Relaxed structures: Fm-3m Pt(111) on P63/mmc PdTe(10-10)

11 cells of Pt(111) on 3 of PdTe(10-10), with [21-3] along [1-21-3]; the film is strained by +1.0% and −4.2% in the plane and +2.2% along its normal. The learned potential PET-MAD placed the film on the substrate, for up to three pairs of terminations. DFT then relaxed up to 6 Å on each side of the interface, with the rest of the substrate held and the rest of the film rigid, and the same atoms of each slab alone.

The interface (Pd24Pt66Te24), relaxed in r2SCAN+rVV10:
114
Lattice="4.1701 5.7084 0 -8.3402 5.7084 0 0 0 40.32" pbc="T T F"
Te 0.007 1.414 6.911
Te -4.163 7.123 6.911
Te 0.007 7.123 6.911
Pd -2.078 2.82 8.11
Pd -6.25 5.717 8.116
Pd -2.08 5.717 8.116
Pd 2.09 5.717 8.116
Pd -6.248 8.528 8.11
Pd -2.078 8.528 8.11
Te -4.165 4.269 9.13
Te 0.005 4.269 9.13
Te -4.165 9.978 9.13
Te -6.254 7.13 10.507
Te -2.084 7.13 10.507
Te 2.086 7.13 10.507
Pd -4.171 2.861 11.638
Pd -0.001 2.861 11.638
Pd -4.17 5.695 11.636
Pd 0 5.695 11.636
Pd -4.171 8.569 11.638
Pd -4.17 11.403 11.636
Te -6.255 4.281 12.833
Te -2.085 4.281 12.833
Te 2.085 4.281 12.833
Te 0 1.427 14.037
Te -4.17 7.136 14.037
Te 0 7.136 14.037
Pd -2.091 2.834 15.235
Pd -2.099 5.695 15.231
Pd -6.26 8.51 15.239
Pd -2.077 8.533 15.194
Pd -6.312 5.687 15.314
Pd 2.164 5.686 15.3
Te 0.012 4.314 16.343
Te -4.176 4.271 16.416
Te -4.155 9.835 16.389
Te -1.98 1.468 17.657
Te -2.079 7.075 17.651
Te -6.349 7.041 17.772
Pd 0.045 2.997 18.708
Pd 0.04 5.787 18.833
Pd -4.217 8.446 18.772
Pd 0.06 8.518 18.774
Pd -4.215 5.67 18.877
Te 2.227 4.433 19.52
Pd 0.073 0.501 19.668
Te -2.061 4.284 19.801
Te -2.101 9.781 19.805
Pt -4.37 7.741 21.581
Pt 0.16 6.152 21.699
Pt -3.218 3.007 21.804
Pt -0.532 3.508 21.828
Pt -1.678 8.212 21.82
Pt -1.365 0.957 21.906
Pt -5.106 5.198 21.852
Pt -2.499 5.707 21.867
Pt -7 7.209 21.86
Pt -3.629 10.324 21.937
Pt 2.079 4.058 21.967
Pt -3.967 6.196 24.14
Pt -1.306 6.707 24.137
Pt 1.335 7.213 24.143
Pt -3.198 8.767 24.144
Pt -0.171 2.034 24.205
Pt -4.709 3.589 24.166
Pt -2.069 4.106 24.167
Pt 0.566 4.637 24.179
Pt 3.238 5.139 24.236
Pt -6.611 5.655 24.224
Pt -5.839 8.223 24.162
Pt -2.821 7.224 26.438
Pt -0.177 7.742 26.44
Pt 0.2 0.476 26.491
Pt -1.7 2.558 26.458
Pt 0.961 3.077 26.462
Pt -3.594 4.637 26.457
Pt -0.944 5.152 26.459
Pt 1.704 5.679 26.467
Pt -5.474 6.704 26.47
Pt -4.724 9.294 26.455
Pt -2.071 9.812 26.473
Pt -1.329 1.008 28.739
Pt -3.225 3.084 28.739
Pt -0.571 3.603 28.739
Pt 2.083 4.122 28.739
Pt -5.12 5.16 28.739
Pt -2.466 5.679 28.739
Pt 0.187 6.198 28.739
Pt -7.016 7.236 28.739
Pt -4.362 7.755 28.739
Pt -1.708 8.274 28.739
Pt -3.604 10.349 28.739
Pt -0.186 2.05 31.04
Pt -4.736 3.607 31.04
Pt -2.082 4.126 31.04
Pt 0.572 4.645 31.04
Pt 3.226 5.163 31.04
Pt -6.631 5.683 31.04
Pt -3.977 6.201 31.04
Pt -1.324 6.72 31.04
Pt 1.33 7.239 31.04
Pt -5.873 8.277 31.04
Pt -3.219 8.796 31.04
Pt 0.194 0.497 33.383
Pt -1.701 2.573 33.383
Pt 0.952 3.091 33.383
Pt -3.597 4.648 33.383
Pt -0.943 5.167 33.383
Pt 1.71 5.686 33.383
Pt -5.492 6.724 33.383
Pt -2.839 7.243 33.383
Pt -0.185 7.762 33.383
Pt -4.734 9.319 33.383
Pt -2.08 9.838 33.383

The strained slab of Fm-3m Pt(111) alone (Pt66), relaxed in r2SCAN+rVV10:
66
Lattice="4.1701 5.7084 0 -8.3402 5.7084 0 0 0 25.6" pbc="T T F"
Pt -1.352 0.973 7.097
Pt -3.248 3.049 7.097
Pt -0.594 3.568 7.098
Pt 2.06 4.087 7.097
Pt -5.143 5.125 7.098
Pt -2.49 5.644 7.098
Pt 0.164 6.163 7.097
Pt -7.039 7.2 7.098
Pt -4.385 7.72 7.098
Pt -1.731 8.239 7.097
Pt -3.627 10.314 7.097
Pt -0.176 2.005 9.406
Pt -4.725 3.561 9.406
Pt -2.071 4.08 9.406
Pt 0.582 4.599 9.406
Pt 3.236 5.118 9.406
Pt -6.62 5.637 9.406
Pt -3.967 6.156 9.406
Pt -1.313 6.675 9.406
Pt 1.341 7.194 9.406
Pt -5.862 8.232 9.406
Pt -3.208 8.751 9.406
Pt 0.227 0.454 11.676
Pt -1.668 2.53 11.676
Pt 0.985 3.049 11.676
Pt -3.564 4.605 11.676
Pt -0.91 5.124 11.676
Pt 1.743 5.643 11.676
Pt -5.459 6.681 11.676
Pt -2.806 7.2 11.676
Pt -0.152 7.719 11.676
Pt -4.701 9.276 11.676
Pt -2.047 9.795 11.676
Pt -1.267 0.991 13.946
Pt -3.163 3.067 13.946
Pt -0.509 3.586 13.946
Pt 2.144 4.104 13.946
Pt -5.058 5.142 13.946
Pt -2.405 5.661 13.946
Pt 0.249 6.18 13.946
Pt -6.954 7.218 13.946
Pt -4.3 7.737 13.946
Pt -1.646 8.256 13.946
Pt -3.542 10.332 13.946
Pt -0.124 2.032 16.247
Pt -4.674 3.589 16.247
Pt -2.02 4.108 16.247
Pt 0.634 4.627 16.247
Pt 3.287 5.146 16.247
Pt -6.569 5.665 16.247
Pt -3.915 6.184 16.247
Pt -1.262 6.703 16.247
Pt 1.392 7.222 16.247
Pt -5.811 8.26 16.247
Pt -3.157 8.779 16.247
Pt 0.256 0.479 18.59
Pt -1.639 2.555 18.59
Pt 1.014 3.074 18.59
Pt -3.535 4.631 18.59
Pt -0.881 5.15 18.59
Pt 1.772 5.669 18.59
Pt -5.431 6.707 18.59
Pt -2.777 7.226 18.59
Pt -0.123 7.745 18.59
Pt -4.672 9.302 18.59
Pt -2.019 9.82 18.59
